Relaxed crystal structures

WMnCo6 (P-6m2), relaxed in r2SCAN:
{"group": "P-6m2", "cell": {"a": 5.103, "c": 4.076}, "sites": [["W", "1c", "1/3", "2/3", 0], ["Mn", "1f", "2/3", "1/3", 0.5], ["Co", "3j", 0.8354, 0.1646, 0], ["Co", "3k", 0.1593, 0.8407, 0.5]]}

WMn4B5 (I41/a), relaxed in r2SCAN:
{"group": "I4_1/a", "origin": 1, "cell": {"a": 6.714, "c": 15.895}, "sites": [["W", "8e", 0, 0, 0.1994], ["Mn", "16f", 0.1994, 0.3962, 0.1979], ["Mn", "16f", 0.3952, 0.8041, 0.1976], ["B", "8e", 0, 0, 0.3432], ["B", "16f", 0.1979, 0.3977, 0.342], ["B", "16f", 0.3962, 0.8055, 0.3432]]}

WMn2Fe2B5 (I41/a), relaxed in r2SCAN:
{"group": "I4_1/a", "origin": 1, "cell": {"a": 6.712, "c": 15.77}, "sites": [["W", "8e", 0, 0, 0.1989], ["Mn", "16f", 0.2003, 0.3942, 0.1977], ["Fe", "16f", 0.3971, 0.8067, 0.1973], ["B", "8e", 0, 0, 0.3421], ["B", "16f", 0.198, 0.3989, 0.3414], ["B", "16f", 0.3979, 0.8049, 0.3441]]}

WMnB2 (I41md), relaxed in r2SCAN:
{"group": "I4_1md", "cell": {"a": 3.052, "c": 16.296}, "sites": [["W", "4a", 0, 0, 0.199], ["Mn", "4a", 0, 0, 0.8055], ["B", "4a", 0, 0, 0.3409], ["B", "4a", 0, 0, 0.6543]]}

WMn5B4 (P41212), relaxed in r2SCAN:
{"group": "P4_12_12", "cell": {"a": 5.569, "c": 12.199}, "sites": [["W", "4a", 0.1766, 0.1766, 0], ["Mn", "4a", 0.8222, 0.8222, 0], ["Mn", "8b", 0.3253, 0.6743, 0.0026], ["Mn", "8b", -0.0031, 0.4981, 0.1251], ["B", "8b", 0.397, 0.3804, 0.1252], ["B", "8b", 0.625, 0.6134, 0.1225]]}

W2Mn7B6 (P-421m), relaxed in r2SCAN:
{"group": "P-42_1m", "cell": {"a": 5.595, "c": 9.173}, "sites": [["W", "4e", 0.18, 0.68, 0.1719], ["Mn", "4e", 0.1747, 0.6747, 0.8311], ["Mn", "4e", 0.1753, 0.6753, 0.4999], ["Mn", "2a", 0, 0, 0], ["Mn", "4d", 0, 0, 0.3388], ["B", "4e", 0.3857, 0.8857, 0.0021], ["B", "4e", 0.3875, 0.8875, 0.3415], ["B", "4e", 0.3804, 0.8804, 0.657]]}

WMn2B2 (I4/m), relaxed in r2SCAN:
{"group": "I4/m", "cell": {"a": 8.029, "c": 6.187}, "sites": [["W", "8h", 0.0699, 0.2525, 0], ["Mn", "8h", 0.5747, 0.754, 0], ["Mn", "4e", 0, 0, 0.2639], ["Mn", "4d", 0, 0.5, 0.25], ["B", "16i", 0.1366, 0.7517, 0.2548]]}

WMn2B2 (P42/mnm), relaxed in r2SCAN:
{"group": "P4_2/mnm", "cell": {"a": 5.652, "c": 6.209}, "sites": [["W", "4f", 0.1795, 0.1795, 0], ["Mn", "4g", 0.3234, 0.6766, 0], ["Mn", "4d", 0, 0.5, 0.25], ["B", "8j", 0.3864, 0.3864, 0.2463]]}

WMn2B2 (Pmc21), relaxed in r2SCAN:
{"group": "Pmc2_1", "cell": {"a": 3.108, "b": 5.591, "c": 5.682}, "sites": [["W", "2b", 0.5, 0.9248, 0.677], ["Mn", "2b", 0.5, 0.574, 0.3221], ["Mn", "2a", 0, 0.7448, -0.0009], ["B", "2a", 0, 0.1488, 0.8812], ["B", "2a", 0, 0.3786, 0.1105]]}

WMn2B2 (P4/m), relaxed in r2SCAN:
{"group": "P4/m", "cell": {"a": 7.955, "c": 3.116}, "sites": [["W", "4k", 0.0759, 0.2541, 0.5], ["Mn", "4k", 0.5709, 0.7554, 0.5], ["Mn", "1a", 0, 0, 0], ["Mn", "1c", 0.5, 0.5, 0], ["Mn", "2e", 0, 0.5, 0], ["B", "4j", 0.1392, 0.7412, 0], ["B", "4j", 0.6304, 0.2592, 0]]}
